Relaxed point defects in TaCu3Se4 (P-43m)

Each is one defect in a periodic cell, named by the atoms that it adds and removes. Nearby atoms may have rearranged, and its site needn't be the most stable one. Unless it was free, the lattice is the bulk crystal's, which may come from another functional.

Se in place of one Ta atom (Cu18Se25Ta5, charge -1), loosely relaxed in r2SCAN+rVV10:
48
Lattice="-5.6138 -5.6138 5.6138 -5.6138 5.6138 5.6138 -5.6138 0 -11.2276" pbc="T T T"
Cu -5.61 0.009 -8.622
Se -7.011 1.406 -7.074
Ta -5.614 0.001 -5.655
Cu -8.417 0.03 -5.629
Se -7.021 -1.394 -4.215
Se -9.831 1.442 -4.225
Se -9.663 -4.027 -4.043
Cu -11.234 0.025 -2.808
Cu -5.578 -0.016 -2.815
Se -15.269 -1.558 -1.557
Se -9.829 4.209 -1.454
Se -7.025 -4.209 -1.387
Se -9.832 -1.392 -1.413
Se -4.164 -1.413 -1.403
Se -12.673 1.396 -1.39
Se -7.007 1.398 -1.418
Cu -11.248 -2.808 -0.015
Cu -5.593 -2.808 0.012
Cu -14.223 0.004 0.032
Ta -11.264 -0.004 0.01
Cu -8.422 0.005 -0.002
Ta -5.581 -0.004 -0.006
Cu -2.614 0.006 -0.032
Cu -11.228 2.806 -0.02
Cu -5.611 2.804 0.02
Cu -8.423 5.58 -0.002
Se -9.814 -4.207 1.387
Se -12.678 -1.418 1.405
Se -7.013 -1.395 1.414
Se -9.834 1.397 1.416
Se -4.162 1.397 1.39
Se -7.019 4.201 1.45
Se -1.569 -1.561 1.549
Cu -11.262 -0.017 2.816
Cu -5.603 0.023 2.807
Se -7.179 -4.027 4.04
Se -9.824 -1.39 4.219
Se -4.223 -1.42 4.225
Se -7.008 1.441 4.218
Se -5.613 -5.608 5.608
Cu -5.617 -2.983 5.616
Cu -8.425 0.03 5.624
Ta -5.616 0.008 5.615
Cu -5.611 3 5.607
Ta -11.234 -0.001 5.658
Se -7.009 -1.423 7.008
Se -9.833 1.4 7.068
Cu -11.243 -0.002 8.611

Se in place of one Ta atom (Cu18Se25Ta5, charge -3), loosely relaxed in r2SCAN+rVV10:
48
Lattice="-5.6138 -5.6138 5.6138 -5.6138 5.6138 5.6138 -5.6138 0 -11.2276" pbc="T T T"
Se -7.188 -1.551 -9.559
Cu -5.592 0.031 -8.565
Se -7 1.414 -7.059
Se -9.805 -1.424 -7.006
Ta -5.613 -0.002 -5.662
Cu -11.19 -2.931 -5.597
Ta -11.214 -0.041 -5.596
Cu -8.409 0.036 -5.643
Cu -11.169 2.806 -5.559
Se -12.603 -1.442 -4.185
Se -7.036 -1.418 -4.236
Se -9.789 1.4 -4.18
Se -4.197 1.392 -4.213
Se -9.725 -4.122 -4.123
Cu -11.241 0.024 -2.792
Cu -5.641 -0.013 -2.823
Se -15.169 -1.557 -1.562
Se -9.815 4.22 -1.46
Se -7.024 -4.204 -1.416
Se -9.845 -1.413 -1.411
Se -4.198 -1.364 -1.4
Se -12.654 1.412 -1.389
Se -7.04 1.423 -1.418
Cu -11.26 -2.806 0.022
Cu -5.602 -2.791 -0.013
Cu -14.165 0.021 0.016
Ta -11.272 0.001 0.017
Cu -8.446 -0.002 -0.012
Ta -5.615 0.018 0.004
Cu -11.196 2.809 -0.034
Cu -5.624 2.819 0.021
Cu -8.413 5.581 -0.021
Cu -2.777 0.098 0.062
Se -12.676 -1.399 1.422
Se -7.034 -1.406 1.406
Se -9.815 1.409 1.431
Se -4.222 1.432 1.437
Se -7.003 4.238 1.435
Cu -11.229 -0.031 2.818
Cu -5.604 -0.024 2.817
Se -7.16 -3.935 4.048
Se -9.802 -1.403 4.229
Se -7.006 1.385 4.229
Se -6.196 5.011 5.041
Ta -11.213 0.023 5.643
Cu -8.401 -0.012 5.667
Se -9.786 1.451 7.022
Cu -11.134 0.076 8.461

Se in place of one Ta atom (Cu18Se25Ta5, charge -5), loosely relaxed in r2SCAN+rVV10:
48
Lattice="-5.6138 -5.6138 5.6138 -5.6138 5.6138 5.6138 -5.6138 0 -11.2276" pbc="T T T"
Cu -5.924 -0.273 -8.562
Se -7.042 1.441 -7.168
Ta -5.583 0.084 -5.759
Cu -8.442 0.11 -5.686
Se -10.389 -4.75 -4.731
Se -6.975 -1.221 -4.256
Se -9.903 1.484 -4.288
Se -12.623 -1.468 -4.211
Se -8.817 -3.445 -3.589
Cu -5.505 0.081 -2.865
Cu -11.308 0.12 -2.815
Se -4.209 -1.465 -1.479
Se -9.851 4.192 -1.514
Se -9.903 -1.259 -1.371
Se -12.766 1.432 -1.382
Se -7.024 1.39 -1.445
Cu -14.191 -0.325 -0.275
Cu -2.506 -0.137 -0.161
Cu -11.297 -2.739 -0.054
Ta -5.603 -0.068 -0.059
Cu -5.521 -2.873 0.035
Cu -5.641 2.714 0.047
Cu -11.257 2.866 -0.005
Cu -8.419 5.495 -0.019
Ta -11.369 0.078 0.075
Cu -8.449 0.057 0.058
Se -9.769 -4.13 1.288
Se -4.15 1.274 1.334
Se -12.742 -1.423 1.421
Se -7.03 -1.441 1.386
Se -7.108 4.069 1.432
Se -9.873 1.449 1.478
Cu -5.607 -0.049 2.79
Cu -11.236 -0.083 2.877
Se -7.323 -4.174 3.882
Se -4.155 3.871 3.867
Se -4.225 -1.475 4.221
Se -7.034 1.353 4.19
Se -9.823 -1.476 4.266
Se -12.567 1.326 4.319
Cu -5.912 -2.937 5.347
Cu -5.718 3.209 5.497
Cu -8.427 -0.026 5.637
Ta -5.63 -0.048 5.608
Ta -11.221 -0.101 5.775
Se -7.346 3.903 7.047
Se -9.815 1.321 7.122
Cu -11.372 -0.161 8.718

Se in place of one Ta atom (Cu18Se25Ta5, charge -7), loosely relaxed in r2SCAN+rVV10:
48
Lattice="-5.6138 -5.6138 5.6138 -5.6138 5.6138 5.6138 -5.6138 0 -11.2276" pbc="T T T"
Cu -5.877 -0.231 -8.6
Se -7.083 1.32 -7.093
Ta -5.626 -0.055 -5.757
Cu -8.468 0.021 -5.606
Se -10.617 -4.05 -4.277
Se -7.017 -1.384 -4.276
Se -4.173 1.289 -4.318
Se -9.883 1.425 -4.239
Cu -5.6 -0.039 -2.862
Cu -11.32 0.04 -2.813
Se -12.765 1.518 -1.662
Se -9.826 4.151 -1.57
Se -15.269 -1.511 -1.502
Se -4.183 -1.431 -1.414
Se -9.969 -1.288 -1.355
Se -7.04 1.362 -1.434
Se -6.994 -4.152 -1.088
Cu -2.235 -0.062 -0.199
Cu -11.281 2.727 -0.194
Cu -11.21 -2.872 -0.112
Ta -5.591 -0.021 -0.044
Cu -5.565 2.764 -0.04
Cu -8.412 5.395 -0.016
Ta -11.953 -0.07 0.113
Cu -8.435 0.031 0.051
Cu -14.783 0.097 0.092
Cu -5.505 -2.775 0.19
Se -4.061 1.335 1.248
Se -10.03 1.278 1.322
Se -7.014 -1.34 1.454
Se -6.982 4.07 1.456
Se -12.551 -2.004 1.591
Se -13.493 1.13 1.695
Cu -11.433 -0.111 2.845
Cu -5.555 0.123 2.752
Se -7.301 -4.111 3.77
Se -6.999 1.515 4.126
Se -4.277 -1.382 4.166
Se -9.824 -1.348 4.207
Cu -6.007 -2.782 5.238
Cu -8.453 0.158 5.54
Ta -5.674 0.055 5.568
Cu -5.616 3.078 5.568
Ta -11.21 -0.027 5.766
Se -7.126 -1.342 6.899
Se -7.295 3.942 7.008
Se -9.778 1.386 7.137
Cu -11.24 -0.05 8.692

Se in place of one Ta atom (Cu18Se25Ta5, charge -2, atomic moments summing to 0.8 μB), loosely relaxed in r2SCAN+rVV10:
48
Lattice="-5.6138 -5.6138 5.6138 -5.6138 5.6138 5.6138 -5.6138 0 -11.2276" pbc="T T T"
Cu -5.614 -0.015 -8.588
Se -9.646 3.975 -7.171
Se -7.015 1.389 -7.058
Ta -5.621 -0.01 -5.651
Cu -8.428 0.026 -5.605
Se -7.024 -1.408 -4.214
Se -9.838 1.443 -4.21
Se -4.208 1.397 -4.212
Se -9.656 -4.025 -3.986
Cu -11.225 0.019 -2.799
Cu -5.595 -0.035 -2.81
Se -7.043 -4.222 -1.381
Se -9.834 -1.407 -1.403
Se -4.167 -1.413 -1.396
Se -12.668 1.386 -1.389
Se -7.022 1.396 -1.422
Se -9.83 4.199 -1.443
Cu -11.256 -2.821 -0.005
Cu -5.597 -2.816 0.003
Ta -11.264 -0.014 0.016
Cu -8.426 -0.002 0.003
Ta -5.582 -0.007 -0.003
Cu -2.636 -0.006 0.014
Cu -11.228 2.798 -0.022
Cu -5.621 2.796 0.022
Cu -8.437 5.56 0.017
Cu -14.145 -0.021 0.056
Se -12.672 -1.433 1.424
Se -7.014 -1.401 1.412
Se -9.832 1.398 1.425
Se -4.179 1.399 1.397
Se -7.037 4.176 1.449
Se -1.55 -1.535 1.55
Cu -11.262 -0.019 2.82
Cu -5.618 0.03 2.812
Se -7.254 -4.032 4.033
Se -9.83 -1.403 4.216
Se -4.229 -1.41 4.226
Se -7.021 1.443 4.22
Se -5.312 -5.3 5.296
Cu -5.653 -2.901 5.639
Cu -8.431 0.023 5.61
Ta -5.624 0.018 5.621
Cu -5.64 3.005 5.634
Ta -11.243 -0.016 5.658
Se -7.03 -1.406 7.027
Se -9.834 1.39 7.056
Cu -11.257 -0.031 8.524

Se in place of one Ta atom (Cu18Se25Ta5, charge -4, atomic moments summing to 0.8 μB), loosely relaxed in r2SCAN+rVV10:
48
Lattice="-5.6138 -5.6138 5.6138 -5.6138 5.6138 5.6138 -5.6138 0 -11.2276" pbc="T T T"
Cu -5.986 -0.427 -8.447
Se -6.993 1.411 -7.144
Cu -8.442 0.104 -5.689
Ta -5.584 0.051 -5.705
Cu -11.185 -3.011 -5.591
Se -10.34 -5.134 -4.673
Se -9.9 1.474 -4.279
Se -6.995 -1.246 -4.22
Se -9.366 -3.192 -3.879
Cu -11.31 0.085 -2.821
Cu -5.522 0.083 -2.843
Se -4.187 -1.414 -1.461
Se -9.87 4.135 -1.457
Se -9.847 -1.255 -1.379
Se -12.754 1.395 -1.362
Se -7.031 1.415 -1.432
Cu -14.092 -0.427 -0.334
Cu -11.212 -2.777 -0.078
Cu -2.6 -0.068 -0.073
Cu -5.585 -2.841 -0.027
Ta -5.589 -0.028 -0.045
Cu -11.297 2.836 0.028
Cu -5.649 2.773 0.049
Cu -8.431 5.522 -0.046
Ta -11.314 0.048 0.052
Cu -8.431 0.072 0.067
Se -9.745 -4.164 1.324
Se -4.17 1.338 1.34
Se -12.678 -1.472 1.38
Se -7.017 -1.42 1.388
Se -7.077 4.171 1.445
Se -9.875 1.443 1.478
Cu -11.25 -0.078 2.835
Cu -5.616 0.003 2.779
Se -4.181 3.851 3.844
Se -7.099 -4.112 4.115
Se -9.832 -1.444 4.242
Se -4.216 -1.403 4.166
Se -12.643 1.361 4.205
Se -7.048 1.384 4.174
Cu -5.71 3.062 5.504
Cu -8.446 0.014 5.613
Ta -5.643 -0.022 5.587
Ta -11.257 -0.043 5.681
Se -7.053 -1.418 7.006
Se -7.376 3.854 7.023
Se -9.872 1.361 7.061
Cu -11.288 -0.074 8.626

Se in place of one Ta atom (Cu18Se25Ta5, charge -6, atomic moments summing to 0.7 μB), loosely relaxed in r2SCAN+rVV10:
48
Lattice="-5.6138 -5.6138 5.6138 -5.6138 5.6138 5.6138 -5.6138 0 -11.2276" pbc="T T T"
Cu -5.853 -0.186 -8.598
Se -7.028 1.388 -7.109
Ta -5.613 -0.033 -5.756
Cu -8.45 0.083 -5.647
Se -10.519 -4.236 -4.522
Se -7.038 -1.362 -4.303
Se -4.157 1.278 -4.296
Se -9.862 1.461 -4.237
Cu -5.621 -0.043 -2.854
Cu -11.285 0.062 -2.807
Se -12.753 1.487 -1.616
Se -9.843 4.162 -1.571
Se -4.22 -1.433 -1.394
Se -9.931 -1.33 -1.413
Se -7.067 1.368 -1.436
Se -6.967 -4.175 -1.137
Cu -14.566 0.072 -0.195
Cu -11.294 2.76 -0.174
Cu -11.151 -2.859 -0.081
Cu -2.408 -0.069 -0.131
Cu -8.528 0.009 0.025
Ta -5.65 -0.031 -0.031
Cu -5.602 2.76 -0.021
Cu -8.41 5.416 -0.042
Ta -11.789 -0.059 0.109
Cu -5.518 -2.791 0.201
Se -4.143 1.323 1.285
Se -7.076 -1.373 1.443
Se -10.005 1.343 1.355
Se -7.032 4.077 1.445
Se -12.44 -1.919 1.629
Se -13.63 1.091 1.705
Cu -5.667 0.108 2.758
Cu -11.332 -0.082 2.878
Se -7.299 -4.14 3.865
Se -4.097 3.992 4.026
Se -4.274 -1.326 4.142
Se -7.048 1.509 4.185
Se -9.8 -1.356 4.274
Cu -5.966 -2.722 5.213
Cu -8.441 0.13 5.628
Ta -5.656 0.079 5.582
Cu -5.661 3.111 5.587
Ta -11.213 -0.036 5.793
Se -7.063 -1.363 6.94
Se -7.306 3.966 7.065
Se -9.811 1.374 7.181
Cu -11.293 -0.096 8.694

Cu in place of one Se atom (Cu19Se23Ta6, charge +1), relaxed in r2SCAN+rVV10:
48
Lattice="-5.6138 -5.6138 5.6138 -5.6138 5.6138 5.6138 -5.6138 0 -11.2276" pbc="T T T"
Cu -5.639 -0.031 -8.385
Se -9.806 -1.449 -6.984
Se -7.013 1.417 -7.033
Ta -11.231 -5.603 -5.607
Ta -11.209 0 -5.583
Cu -8.405 -0.009 -5.603
Ta -5.601 0.025 -5.587
Cu -11.19 2.809 -5.59
Se -12.629 -1.433 -4.182
Se -7.011 -1.403 -4.179
Se -9.787 1.41 -4.174
Cu -9.763 -4.149 -4.122
Cu -11.223 -0.004 -2.789
Cu -5.596 0.014 -2.781
Se -7.032 -4.187 -1.411
Se -9.802 -1.402 -1.402
Se -4.184 -1.397 -1.393
Se -12.655 1.414 -1.391
Se -7.024 1.416 -1.398
Se -9.793 4.249 -1.415
Cu -8.413 -5.577 0.041
Cu -11.235 -2.783 0.009
Cu -5.607 -2.802 0.011
Cu -14.017 -0.015 -0.001
Ta -11.213 0.02 0.021
Cu -8.405 0.003 0.022
Ta -5.611 0.006 0.026
Cu -2.817 0.031 0.016
Cu -11.22 2.826 -0.012
Cu -5.61 2.812 0.018
Se -9.817 -4.168 1.44
Se -12.654 -1.374 1.439
Se -7.021 -1.417 1.441
Se -1.406 -1.4 1.394
Se -9.794 1.436 1.416
Se -4.199 1.423 1.45
Se -7.027 4.213 1.434
Cu -11.202 0.026 2.823
Cu -5.605 -0.02 2.833
Se -7.026 -4.208 4.214
Se -9.809 -1.409 4.209
Se -6.995 1.416 4.228
Cu -5.628 -2.807 5.625
Ta -11.227 0.006 5.62
Cu -8.415 -0.004 5.608
Se -9.798 1.413 7.029
Cu -11.233 0.023 8.418
Se -9.833 -1.388 9.82

Cu in place of one Se atom (Cu19Se23Ta6, charge -1), loosely relaxed in r2SCAN+rVV10:
48
Lattice="-5.6138 -5.6138 5.6138 -5.6138 5.6138 5.6138 -5.6138 0 -11.2276" pbc="T T T"
Ta -5.578 0.013 -11.041
Cu -5.632 0.016 -8.401
Se -9.691 -1.311 -7.144
Se -6.993 1.439 -7.016
Se -9.802 4.204 -6.916
Cu -10.687 -2.995 -5.818
Ta -11.175 -0.044 -5.657
Cu -8.398 0.048 -5.617
Ta -5.635 0.024 -5.558
Se -12.442 -1.593 -4.282
Se -7.062 -1.438 -4.196
Se -9.821 1.409 -4.222
Se -4.259 1.457 -4.116
Cu -9.782 -4.165 -3.935
Cu -11.165 -0.075 -2.849
Cu -5.664 -0.031 -2.773
Se -12.521 1.505 -1.553
Se -7.026 -4.169 -1.358
Se -9.846 -1.461 -1.356
Se -4.201 -1.414 -1.4
Se -7.07 1.385 -1.379
Se -9.803 4.305 -1.397
Cu -14.215 0.545 -0.203
Cu -2.778 -0.051 0.016
Ta -11.269 0.049 -0.038
Ta -5.614 -0.007 0.017
Cu -5.659 2.806 0.025
Cu -11.177 2.85 -0.025
Cu -8.435 -5.541 0.082
Cu -5.547 -2.826 0.064
Cu -11.346 -2.745 0.112
Cu -8.437 -0.053 0.055
Se -12.821 -1.2 1.361
Se -9.827 1.408 1.416
Se -4.195 1.428 1.393
Se -6.999 -1.433 1.456
Se -7.042 4.223 1.464
Cu -11.286 0.017 2.805
Cu -5.613 0.052 2.797
Se -9.86 -1.42 4.197
Se -7.061 1.357 4.227
Se -6.975 -4.215 4.284
Cu -5.707 2.809 5.63
Cu -8.381 -0.139 5.663
Ta -11.232 -0.007 5.651
Se -9.758 1.334 7.066
Se -7.131 4.102 7.089
Cu -11.198 -0.032 8.505

Cu in place of one Se atom (Cu19Se23Ta6, charge -3), loosely relaxed in r2SCAN+rVV10:
48
Lattice="-5.6138 -5.6138 5.6138 -5.6138 5.6138 5.6138 -5.6138 0 -11.2276" pbc="T T T"
Se -7.03 -1.384 -9.781
Cu -5.498 0.119 -8.433
Se -9.836 -1.37 -6.971
Se -6.995 1.397 -7.018
Cu -8.436 0.05 -5.562
Ta -5.648 -0.046 -5.583
Ta -11.087 -5.436 -5.472
Cu -11.135 -2.789 -5.489
Se -7.092 -1.476 -4.175
Se -12.612 -1.369 -4.197
Se -4.205 1.371 -4.162
Se -9.821 1.484 -4.19
Cu -9.666 -4.031 -4.067
Cu -5.63 -0.076 -2.788
Cu -11.212 0.061 -2.803
Se -9.814 -1.473 -1.47
Se -15.403 -1.394 -1.417
Se -4.183 -1.435 -1.4
Se -12.653 1.409 -1.354
Se -7.011 1.381 -1.41
Se -9.831 4.219 -1.431
Cu -11.228 -2.834 0.034
Cu -5.625 -2.834 -0.023
Cu -8.406 -0.075 -0.041
Ta -11.213 -0.041 -0.023
Ta -5.59 -0.02 0.015
Cu -2.753 -0.014 -0.03
Cu -11.197 2.786 0.013
Cu -5.605 2.794 0.016
Cu -8.444 5.583 0.015
Cu -14.05 0.102 0.128
Se -12.647 -1.397 1.425
Se -7.005 -1.433 1.425
Se -9.767 1.371 1.399
Se -4.177 1.401 1.407
Se -7.032 4.188 1.429
Cu -11.193 -0.032 2.805
Cu -5.621 0.04 2.816
Se -7.051 -4.174 4.185
Se -9.792 -1.42 4.219
Se -12.671 1.373 4.176
Se -7.084 1.449 4.16
Ta -11.238 -0.011 5.626
Cu -8.429 0.041 5.634
Ta -5.637 0.087 5.615
Cu -5.667 2.906 5.569
Se -9.849 1.403 7.052
Cu -11.274 -0.029 8.482

Cu in place of one Se atom (Cu19Se23Ta6, charge -2, atomic moments summing to 0.7 μB), relaxed in r2SCAN+rVV10:
48
Lattice="-5.6138 -5.6138 5.6138 -5.6138 5.6138 5.6138 -5.6138 0 -11.2276" pbc="T T T"
Cu -5.558 0.1 -8.429
Se -9.776 -1.353 -7.043
Se -6.993 1.418 -7.024
Se -9.791 4.199 -6.987
Cu -11.033 -2.825 -5.613
Cu -8.414 0.049 -5.593
Ta -5.641 -0.016 -5.576
Cu -2.82 0.006 -5.572
Ta -11.124 -5.516 -5.443
Se -12.57 -1.455 -4.226
Se -7.068 -1.461 -4.193
Se -9.817 1.439 -4.198
Se -4.227 1.404 -4.149
Cu -9.702 -4.071 -4.033
Cu -5.641 -0.055 -2.779
Cu -11.197 -0.004 -2.816
Se -7.044 -4.208 -1.4
Se -9.82 -1.461 -1.414
Se -4.19 -1.423 -1.397
Se -12.606 1.439 -1.439
Se -7.034 1.384 -1.393
Se -9.82 4.273 -1.434
Cu -5.603 -2.821 0.012
Cu -8.418 -0.052 0.014
Ta -11.238 -0.006 -0.02
Ta -5.597 -0.013 0.019
Cu -2.753 -0.032 -0.01
Cu -14.077 0.213 -0.001
Cu -11.185 2.812 -0.03
Cu -5.624 2.8 0.025
Cu -11.279 -2.8 0.06
Se -7.005 -1.426 1.443
Se -12.719 -1.328 1.398
Se -9.806 1.392 1.41
Se -4.181 1.408 1.404
Se -7.027 4.208 1.449
Se -1.46 -1.454 1.457
Cu -11.246 -0.011 2.806
Cu -5.615 0.042 2.813
Se -7.007 -4.188 4.229
Se -9.832 -1.418 4.207
Se -7.063 1.412 4.198
Ta -11.239 -0.006 5.637
Cu -8.421 -0.032 5.632
Ta -5.608 0.024 5.603
Cu -5.667 2.857 5.603
Se -9.813 1.385 7.048
Cu -11.22 -0.022 8.49

Cu in place of one Ta atom (Cu19Se24Ta5, charge -4), loosely relaxed in r2SCAN+rVV10:
48
Lattice="-5.6138 -5.6138 5.6138 -5.6138 5.6138 5.6138 -5.6138 0 -11.2276" pbc="T T T"
Cu -5.621 0.012 -8.618
Se -7.013 1.419 -7.073
Ta -5.615 -0.004 -5.693
Cu -11.224 -5.587 -5.612
Cu -8.42 0.049 -5.642
Se -7.037 -1.411 -4.256
Se -12.619 -1.406 -4.214
Se -4.191 1.376 -4.23
Se -9.828 1.453 -4.23
Se -9.72 -4.08 -4.099
Cu -5.607 -0.054 -2.847
Cu -11.226 0.041 -2.808
Se -15.309 -1.49 -1.505
Se -9.826 4.2 -1.481
Se -9.847 -1.397 -1.407
Se -4.162 -1.41 -1.422
Se -12.66 1.4 -1.39
Se -7.019 1.396 -1.441
Cu -11.254 -2.815 0.013
Cu -5.586 -2.813 -0.013
Cu -14.204 0.011 0.033
Ta -11.283 -0.003 0.027
Cu -8.428 0.002 -0.005
Ta -5.57 -0.003 -0.023
Cu -2.621 0.01 -0.034
Cu -11.198 2.799 -0.035
Cu -5.643 2.799 0.034
Cu -8.421 5.516 -0.001
Se -12.677 -1.422 1.429
Se -7.005 -1.396 1.405
Se -9.826 1.396 1.439
Se -4.176 1.395 1.381
Se -1.533 -1.5 1.504
Se -7.025 4.186 1.478
Cu -5.613 0.038 2.805
Cu -11.234 -0.056 2.85
Se -7.122 -4.082 4.089
Se -4.223 -1.403 4.214
Se -12.648 1.377 4.23
Se -7.009 1.454 4.221
Se -9.806 -1.408 4.261
Cu -5.616 -2.942 5.61
Ta -5.616 0.014 5.615
Cu -8.42 0.051 5.639
Cu -5.613 3.027 5.61
Ta -11.232 -0.003 5.701
Se -9.824 1.42 7.07
Cu -11.23 0.003 8.606

Cu in place of one Ta atom (Cu19Se24Ta5, charge -3, atomic moments summing to 0.8 μB), relaxed in r2SCAN+rVV10:
48
Lattice="-5.6138 -5.6138 5.6138 -5.6138 5.6138 5.6138 -5.6138 0 -11.2276" pbc="T T T"
Cu -5.621 0.002 -8.523
Se -7.02 1.422 -7.05
Ta -5.619 -0.001 -5.662
Cu -8.419 0.04 -5.632
Se -12.615 -1.415 -4.218
Se -7.043 -1.416 -4.237
Se -9.823 1.447 -4.224
Se -4.201 1.389 -4.209
Se -9.771 -4.154 -4.128
Cu -11.226 0.033 -2.811
Cu -5.623 -0.038 -2.828
Se -15.332 -1.479 -1.496
Se -9.845 -1.404 -1.41
Se -4.184 -1.409 -1.42
Se -12.655 1.413 -1.41
Se -7.03 1.401 -1.428
Se -9.814 4.205 -1.446
Cu -11.254 -2.81 0.016
Cu -5.596 -2.811 -0.002
Cu -14.144 0.024 -0.009
Ta -11.276 0.001 0.014
Cu -8.433 -0.006 -0.002
Ta -5.589 -0.002 -0.009
Cu -2.715 0.008 -0.019
Cu -11.213 2.805 -0.025
Cu -5.64 2.805 0.029
Cu -8.42 5.554 0.019
Se -12.677 -1.407 1.418
Se -7.017 -1.406 1.414
Se -1.447 -1.411 1.428
Se -9.826 1.398 1.43
Se -4.196 1.41 1.398
Se -7.02 4.197 1.469
Cu -11.231 -0.046 2.837
Cu -5.616 0.029 2.805
Se -7.097 -4.146 4.141
Se -9.805 -1.41 4.249
Se -4.212 -1.406 4.206
Se -12.645 1.382 4.226
Se -7.016 1.442 4.213
Cu -5.595 -2.914 5.591
Cu -8.418 0.04 5.637
Ta -5.613 0.009 5.612
Cu -5.605 2.957 5.594
Ta -11.224 0 5.683
Se -9.812 1.425 7.061
Cu -11.208 0.017 8.538
Cu -11.204 0.006 11.198

Ta in place of one Se atom (Cu18Se23Ta7, charge +1), loosely relaxed in r2SCAN+rVV10:
48
Lattice="-5.6138 -5.6138 5.6138 -5.6138 5.6138 5.6138 -5.6138 0 -11.2276" pbc="T T T"
Se -6.902 -1.269 -9.733
Cu -5.427 0.47 -8.522
Se -9.793 -1.448 -7.015
Se -7.097 1.368 -6.944
Ta -11.198 -5.349 -5.564
Ta -5.66 -0.077 -5.612
Ta -11.17 0.032 -5.592
Cu -2.822 -0.01 -5.583
Cu -8.426 -0.13 -5.489
Cu -11.133 2.918 -5.532
Se -7.019 -1.657 -4.241
Se -12.454 -1.581 -4.167
Se -4.298 1.32 -4.154
Se -9.742 1.411 -4.159
Ta -10.036 -3.15 -4.137
Cu -5.643 -0.199 -2.809
Cu -11.066 -0.111 -2.826
Se -7.04 1.264 -1.455
Se -12.544 1.371 -1.506
Se -9.802 4.347 -1.532
Se -9.845 -1.652 -1.416
Se -4.175 -1.523 -1.381
Se -15.347 -1.243 -1.255
Cu -11.078 2.755 -0.173
Cu -8.419 -0.165 -0.051
Cu -5.639 2.71 -0.061
Ta -11.24 -0.071 -0.047
Ta -5.608 -0.097 0.001
Cu -2.803 -0.089 0.027
Cu -11.396 -2.853 0.145
Cu -5.555 -2.903 0.069
Cu -14.192 0.668 0.221
Se -9.762 1.319 1.312
Se -7.018 -1.494 1.446
Se -12.769 -1.239 1.41
Se -4.222 1.36 1.403
Se -7.039 4.094 1.379
Cu -11.213 0.01 2.785
Cu -5.664 -0.004 2.817
Se -7.194 -4.386 4.014
Se -9.819 -1.475 4.149
Se -12.62 1.38 4.239
Se -6.956 1.46 4.286
Cu -5.988 -2.701 5.097
Cu -8.387 -0.082 5.52
Ta -11.223 -0.094 5.613
Se -9.76 1.255 7.038
Cu -11.227 -0.161 8.428

Ta in place of one Se atom (Cu18Se23Ta7, charge +3, atomic moments summing to 1.5 μB), loosely relaxed in r2SCAN+rVV10:
48
Lattice="-5.6138 -5.6138 5.6138 -5.6138 5.6138 5.6138 -5.6138 0 -11.2276" pbc="T T T"
Cu -5.378 -0.1 -8.533
Se -7.052 1.316 -7.1
Cu -11.046 -2.906 -5.713
Ta -5.534 -0.095 -5.665
Cu -11.143 2.809 -5.684
Ta -11.185 -5.589 -5.604
Cu -8.429 -0.178 -5.53
Cu -9.287 -4.353 -4.337
Se -6.936 -1.522 -4.263
Se -4.187 1.355 -4.254
Se -12.58 4.15 -4.256
Se -9.774 1.368 -4.244
Ta -11.099 -3.07 -3.086
Cu -11.193 -0.064 -2.865
Cu -5.58 -0.066 -2.867
Se -9.736 -1.541 -1.527
Se -4.128 -1.461 -1.491
Se -12.638 1.316 -1.454
Se -6.989 1.362 -1.482
Se -9.711 4.137 -1.452
Se -15.321 -1.304 -1.311
Cu -11.181 2.711 -0.153
Cu -11.229 -2.885 -0.068
Cu -5.551 -2.864 -0.089
Ta -11.272 -0.074 -0.055
Ta -5.558 -0.063 -0.075
Cu -2.757 -0.05 -0.067
Cu -8.344 0.021 0
Cu -5.585 2.755 -0.033
Se -12.645 -1.453 1.33
Se -6.987 -1.473 1.342
Se -9.821 1.322 1.325
Se -4.156 1.359 1.355
Se -6.983 4.154 1.407
Cu -11.22 -0.096 2.739
Cu -5.591 -0.041 2.727
Se -6.976 -4.259 4.132
Se -9.782 -1.463 4.148
Se -4.157 -1.439 4.13
Se -12.617 1.352 4.131
Se -6.937 1.408 4.136
Cu -8.435 0.073 5.426
Ta -5.563 -0.012 5.539
Ta -11.201 -0.058 5.576
Cu -13.974 -0.041 5.601
Se -7.072 -1.444 6.966
Se -9.768 1.369 6.97
Cu -11.144 -0.074 8.404

Ta in place of one Se atom (Cu18Se23Ta7, charge +5), loosely relaxed in r2SCAN+rVV10:
48
Lattice="-5.6138 -5.6138 5.6138 -5.6138 5.6138 5.6138 -5.6138 0 -11.2276" pbc="T T T"
Se -6.909 -1.286 -9.784
Se -7.08 1.448 -7.048
Se -9.836 -1.617 -6.806
Ta -5.719 -0.025 -5.682
Ta -11.277 -0.065 -5.559
Cu -8.49 -0.003 -5.608
Cu -2.929 0.004 -5.636
Cu -10.859 -3.002 -4.864
Se -7.123 -1.561 -4.204
Se -4.327 1.325 -4.186
Se -9.841 1.43 -4.223
Se -12.666 -1.461 -4.099
Ta -8.86 -3.029 -3.101
Cu -10.913 -4.896 -3.048
Cu -5.674 -0.1 -2.795
Cu -11.152 -0.036 -2.819
Se -7.211 -4.158 -1.594
Se -9.887 4.382 -1.606
Se -12.615 1.366 -1.484
Se -9.711 -1.48 -1.391
Se -4.165 -1.414 -1.414
Se -7.038 1.371 -1.422
Cu -13.9 -0.335 -0.383
Cu -11.142 2.793 -0.197
Cu -5.64 -2.794 -0.068
Cu -11.296 -2.852 0.045
Ta -16.767 0.041 -0.006
Ta -11.22 0.012 -0.019
Ta -5.594 -0.023 0.011
Cu -2.738 0.041 0.021
Cu -8.366 0.028 0.072
Cu -5.662 2.797 0.065
Se -7.026 -1.456 1.419
Se -12.671 -1.382 1.374
Se -9.811 1.453 1.362
Se -7.114 4.252 1.395
Se -4.216 1.368 1.457
Cu -11.213 0.026 2.745
Cu -5.576 -0.122 2.87
Se -4.35 4.163 4.073
Se -9.911 -1.42 4.208
Se -7.042 1.309 4.218
Se -6.935 -4.111 4.332
Cu -8.489 -0.063 5.621
Ta -11.344 0.01 5.56
Cu -5.682 2.799 5.597
Se -9.902 1.399 6.95
Cu -11.344 0.083 8.389
